Relaxed structures: Pnma Bi2S3(100) on Fd-3m Si(110)

3 cells of Bi2S3(100) on 6 of Si(110), with [010] along [1-1-4]; the film is strained by −2.2% and −3.7% in the plane and +3.1% along its normal. The learned potential PET-MAD placed the film on the substrate, for up to three pairs of terminations. DFT then relaxed up to 6 Å on each side of the interface, with the rest of the substrate held and the rest of the film rigid, and the same atoms of each slab alone.

The interface (48 Bi, 12 H, 72 S and 144 Si atoms), relaxed in r2SCAN+rVV10:
276
Lattice="3.8403 10.862 0 -11.5209 0 0 0 0 60.48" pbc="T T F"
H -7.673 2.223 6.716
H -3.832 2.223 6.716
H 0.008 2.223 6.716
H -9.589 4.58 6.716
H -5.749 4.58 6.716
H -1.909 4.58 6.716
H -7.673 7.654 6.716
H -3.832 7.654 6.716
H 0.008 7.654 6.716
H -5.749 10.011 6.716
H -1.909 10.011 6.716
H 1.932 10.011 6.716
Si -9.593 0.02 7.932
Si -5.753 0.02 7.932
Si -1.913 0.02 7.932
Si -7.672 1.355 7.933
Si -3.832 1.355 7.933
Si 0.008 1.355 7.933
Si -5.753 5.451 7.932
Si -1.913 5.451 7.932
Si 1.927 5.451 7.932
Si -7.672 6.786 7.933
Si -3.832 6.786 7.933
Si 0.008 6.786 7.933
Si -7.675 2.723 9.832
Si -3.835 2.723 9.832
Si 0.006 2.723 9.832
Si -9.594 4.077 9.831
Si -5.754 4.077 9.831
Si -1.914 4.077 9.831
Si -7.675 8.154 9.832
Si -3.835 8.154 9.832
Si 0.006 8.154 9.832
Si -5.754 9.508 9.831
Si -1.914 9.508 9.831
Si 1.927 9.508 9.831
Si -9.599 0.004 11.746
Si -5.758 0.004 11.746
Si -1.918 0.004 11.746
Si -7.677 1.359 11.745
Si -3.836 1.359 11.745
Si 0.004 1.359 11.745
Si -5.758 5.435 11.746
Si -1.918 5.435 11.746
Si 1.922 5.435 11.746
Si -7.677 6.79 11.745
Si -3.836 6.79 11.745
Si 0.004 6.79 11.745
Si -7.681 2.716 13.659
Si -3.84 2.716 13.659
Si 0 2.716 13.659
Si -9.601 4.073 13.659
Si -5.76 4.073 13.659
Si -1.92 4.073 13.659
Si -7.681 8.146 13.659
Si -3.84 8.146 13.659
Si 0 8.146 13.659
Si -5.76 9.504 13.659
Si -1.92 9.504 13.659
Si 1.92 9.504 13.659
Si -9.601 0 15.579
Si -5.76 0 15.579
Si -1.92 0 15.579
Si -7.681 1.358 15.579
Si -3.84 1.358 15.579
Si 0 1.358 15.579
Si -5.76 5.431 15.579
Si -1.92 5.431 15.579
Si 1.92 5.431 15.579
Si -7.681 6.789 15.579
Si -3.84 6.789 15.579
Si 0 6.789 15.579
Si -7.681 2.716 17.5
Si -3.84 2.716 17.5
Si 0 2.716 17.5
Si -9.601 4.073 17.5
Si -5.76 4.073 17.5
Si -1.92 4.073 17.5
Si -7.681 8.146 17.5
Si -3.84 8.146 17.5
Si 0 8.146 17.5
Si -5.76 9.504 17.5
Si -1.92 9.504 17.5
Si 1.92 9.504 17.5
Si -9.601 0 19.42
Si -5.76 0 19.42
Si -1.92 0 19.42
Si -7.681 1.358 19.42
Si -3.84 1.358 19.42
Si 0 1.358 19.42
Si -5.76 5.431 19.42
Si -1.92 5.431 19.42
Si 1.92 5.431 19.42
Si -7.681 6.789 19.42
Si -3.84 6.789 19.42
Si 0 6.789 19.42
Si -7.681 2.716 21.34
Si -3.84 2.716 21.34
Si 0 2.716 21.34
Si -9.601 4.073 21.34
Si -5.76 4.073 21.34
Si -1.92 4.073 21.34
Si -7.681 8.146 21.34
Si -3.84 8.146 21.34
Si 0 8.146 21.34
Si -5.76 9.504 21.34
Si -1.92 9.504 21.34
Si 1.92 9.504 21.34
Si -9.601 0 23.26
Si -5.76 0 23.26
Si -1.92 0 23.26
Si -7.681 1.358 23.26
Si -3.84 1.358 23.26
Si 0 1.358 23.26
Si -5.76 5.431 23.26
Si -1.92 5.431 23.26
Si 1.92 5.431 23.26
Si -7.681 6.789 23.26
Si -3.84 6.789 23.26
Si 0 6.789 23.26
Si -0.028 2.804 25.088
Si -5.775 9.443 25.126
Si 1.892 9.483 25.15
Si -7.657 2.731 25.152
Si -3.823 2.71 25.229
Si -9.597 4.085 25.196
Si -5.727 4.073 25.176
Si -1.943 4.155 25.24
Si -7.71 8.118 25.179
Si -3.824 8.137 25.221
Si 0.004 8.104 25.212
Si -1.888 9.492 25.24
Si -9.661 0.047 26.915
Si -7.641 1.205 26.924
Si -0.045 1.397 26.895
Si 1.949 10.837 27.047
Si 1.873 5.409 27.149
Si -5.744 5.461 27.076
Si -7.708 6.711 27.073
Si -3.817 1.319 27.171
Si -1.884 5.547 27.202
Si -3.863 6.878 27.242
Si 0.06 6.905 27.249
Si -1.867 10.773 27.264
Si -7.75 2.56 28.747
Si -0.005 2.582 28.878
Si -5.87 3.948 28.851
Si -7.685 8.16 28.874
Si -5.969 9.728 28.888
Si -9.625 3.947 29.005
Si -1.84 4.058 29.04
Si 1.999 9.59 29.013
Si -3.823 2.797 29.051
Si -3.972 8.435 29.107
Si -1.774 9.311 29.227
Si 0.201 7.993 29.385
Bi -0.065 0.387 30.485
S -7.913 1.322 30.538
S -6.313 4.761 30.818
S -1.715 5.202 30.888
S -4.408 7.458 31.003
S -3.748 2.078 31.129
S -1.487 9.694 31.402
Bi -7.082 7.332 31.463
Bi -8.755 3.694 31.663
Bi -3.834 4.471 32.283
Bi -6.088 0.969 32.663
S -9.314 6.104 32.962
S -10.684 2.364 33.074
S -8.051 9.559 33.064
Bi -3.598 8.276 33.544
Bi -1.668 1.188 33.712
Bi 0.805 8.576 33.651
Bi -0.27 4.874 33.76
S -4.447 10.698 33.752
S -7.242 3.298 34.288
S -5.703 6.941 34.259
S -4.014 0.058 34.56
S -2.558 3.618 34.561
S -1.165 7.201 34.866
Bi -8.111 5.548 35.335
Bi -9.378 2.045 35.372
Bi -7.14 9.213 35.472
S -0.527 0.863 35.997
S 0.967 4.46 36.027
S 2.031 8.14 35.961
S -6.15 0.973 36.861
S -4.87 4.594 36.861
S -3.59 8.214 36.861
Bi -3.808 2.18 37.481
Bi -2.528 5.801 37.481
Bi -1.248 9.421 37.481
S -9.38 0.095 37.899
S -8.1 3.715 37.899
S -6.82 7.336 37.899
S -1.529 3.423 38.865
S -0.249 7.043 38.865
S 1.031 10.664 38.865
Bi -7.477 1.461 39.177
Bi -6.197 5.081 39.177
Bi -4.917 8.702 39.177
Bi -0.168 0.903 39.58
Bi 1.112 4.524 39.58
Bi 2.392 8.145 39.58
S -4.831 2.562 39.892
S -3.551 6.182 39.892
S -2.271 9.803 39.892
S -9.782 2.269 40.857
S -8.502 5.889 40.857
S -7.221 9.51 40.857
Bi -3.832 0.18 41.279
Bi -2.552 3.801 41.279
Bi -1.271 7.422 41.279
S -1.486 1.386 41.897
S -0.205 5.006 41.897
S 1.075 8.627 41.897
S -7.255 1.384 42.732
S -5.975 5.005 42.732
S -4.695 8.626 42.732
Bi -9.598 0.177 43.354
Bi -8.317 3.797 43.354
Bi -7.037 7.418 43.354
S -4.019 2.265 43.773
S -2.739 5.885 43.773
S -1.459 9.506 43.773
S -10.597 2.555 44.733
S -9.316 6.175 44.733
S -8.036 9.796 44.733
Bi -5.927 0.903 45.047
Bi -4.647 4.524 45.047
Bi -3.367 8.145 45.047
Bi -1.715 1.452 45.448
Bi -0.435 5.073 45.448
Bi 0.845 8.693 45.448
S -7.29 3.42 45.765
S -6.01 7.04 45.765
S -4.73 10.661 45.765
S -3.62 0.087 46.722
S -2.34 3.708 46.722
S -1.06 7.329 46.722
Bi -9.575 2.181 47.143
Bi -8.295 5.802 47.143
Bi -7.014 9.422 47.143
S -0.395 0.976 47.77
S 0.885 4.597 47.77
S 2.166 8.218 47.77
S -6.098 0.957 48.577
S -4.818 4.578 48.577
S -3.538 8.198 48.577
Bi -3.731 2.156 49.239
Bi -2.451 5.777 49.239
Bi -1.171 9.397 49.239
S -9.41 0.094 49.65
S -8.13 3.714 49.65
S -6.85 7.335 49.65
S -1.439 3.384 50.604
S -0.159 7.005 50.604
S 1.121 10.625 50.604
Bi -7.423 1.427 50.852
Bi -6.143 5.048 50.852
Bi -4.863 8.669 50.852
Bi 0.082 0.814 51.612
S -4.838 2.551 51.615
Bi 1.363 4.434 51.612
S -3.558 6.172 51.615
Bi 2.643 8.055 51.612
S -2.278 9.792 51.615
S -9.583 2.193 52.842
S -8.303 5.814 52.842
S -7.023 9.434 52.842
Bi -3.713 0.118 52.933
Bi -2.433 3.739 52.933
Bi -1.153 7.36 52.933
S -1.537 1.385 53.792
S -0.257 5.006 53.792
S 1.023 8.627 53.792

The strained slab of Pnma Bi2S3(100) alone (48 Bi and 72 S atoms), relaxed in r2SCAN+rVV10:
120
Lattice="3.8403 10.862 0 -11.5209 0 0 0 0 36" pbc="T T F"
S -7.283 1.367 6.527
S -6.003 4.987 6.527
S -4.723 8.608 6.527
Bi -9.462 0.101 7.379
Bi -8.182 3.721 7.379
Bi -6.902 7.342 7.379
S -3.819 2.179 7.478
S -2.539 5.8 7.478
S -1.259 9.42 7.478
Bi -5.672 0.797 8.705
S -10.601 2.539 8.698
Bi -4.392 4.418 8.705
S -9.321 6.16 8.698
Bi -3.112 8.039 8.705
S -8.041 9.781 8.698
Bi -1.663 1.416 9.473
Bi -0.383 5.037 9.473
Bi 0.897 8.657 9.473
S -7.206 3.376 9.711
S -5.926 6.997 9.711
S -4.646 10.617 9.711
S -3.653 0.083 10.667
S -2.373 3.704 10.667
S -1.093 7.325 10.667
Bi -9.501 2.149 11.077
Bi -8.221 5.77 11.077
Bi -6.941 9.391 11.077
S -0.35 0.951 11.739
S 0.93 4.572 11.739
S 2.21 8.193 11.739
S -6.16 0.964 12.55
S -4.88 4.584 12.55
S -3.6 8.205 12.55
Bi -3.818 2.171 13.17
Bi -2.538 5.791 13.17
Bi -1.258 9.412 13.17
S -9.39 0.085 13.588
S -8.11 3.706 13.588
S -6.83 7.326 13.588
S -1.539 3.413 14.554
S -0.259 7.034 14.554
S 1.021 10.655 14.554
Bi -7.487 1.451 14.865
Bi -6.207 5.072 14.865
Bi -4.927 8.692 14.865
Bi -0.178 0.894 15.268
Bi 1.102 4.514 15.268
Bi 2.382 8.135 15.268
S -4.841 2.552 15.58
S -3.561 6.172 15.58
S -2.281 9.793 15.58
S -9.792 2.259 16.546
S -8.512 5.88 16.546
S -7.232 9.501 16.546
Bi -3.842 0.171 16.968
Bi -2.562 3.791 16.968
Bi -1.282 7.412 16.968
S -1.496 1.376 17.586
S -0.216 4.997 17.586
S 1.065 8.617 17.586
S -7.265 1.375 18.42
S -5.985 4.995 18.42
S -4.705 8.616 18.42
Bi -9.608 0.167 19.043
Bi -8.328 3.788 19.043
Bi -7.047 7.408 19.043
S -4.029 2.255 19.462
S -2.749 5.876 19.462
S -1.469 9.496 19.462
S -10.607 2.545 20.422
S -9.327 6.166 20.422
S -8.047 9.786 20.422
Bi -5.937 0.894 20.736
Bi -4.657 4.514 20.736
Bi -3.377 8.135 20.736
Bi -1.725 1.442 21.136
Bi -0.445 5.063 21.136
Bi 0.835 8.684 21.136
S -7.3 3.41 21.453
S -6.02 7.031 21.453
S -4.74 10.652 21.453
S -3.63 0.078 22.411
S -2.35 3.698 22.411
S -1.07 7.319 22.411
Bi -9.585 2.171 22.831
Bi -8.305 5.792 22.831
Bi -7.025 9.413 22.831
S -0.405 0.967 23.458
S 0.875 4.588 23.458
S 2.155 8.208 23.458
S -6.108 0.948 24.266
S -4.828 4.568 24.266
S -3.548 8.189 24.266
Bi -3.741 2.146 24.928
Bi -2.461 5.767 24.928
Bi -1.181 9.388 24.928
S -9.42 0.084 25.338
S -8.14 3.705 25.338
S -6.86 7.325 25.338
S -1.449 3.374 26.292
S -0.169 6.995 26.292
S 1.111 10.616 26.292
Bi -7.433 1.418 26.54
Bi -6.153 5.038 26.54
Bi -4.873 8.659 26.54
Bi 0.072 0.804 27.301
S -4.848 2.541 27.303
Bi 1.352 4.425 27.301
S -3.568 6.162 27.303
Bi 2.632 8.046 27.301
S -2.288 9.783 27.303
S -9.593 2.183 28.531
S -8.313 5.804 28.531
S -7.033 9.425 28.531
Bi -3.723 0.109 28.622
Bi -2.443 3.729 28.622
Bi -1.163 7.35 28.622
S -1.547 1.376 29.481
S -0.267 4.997 29.481
S 1.013 8.617 29.481
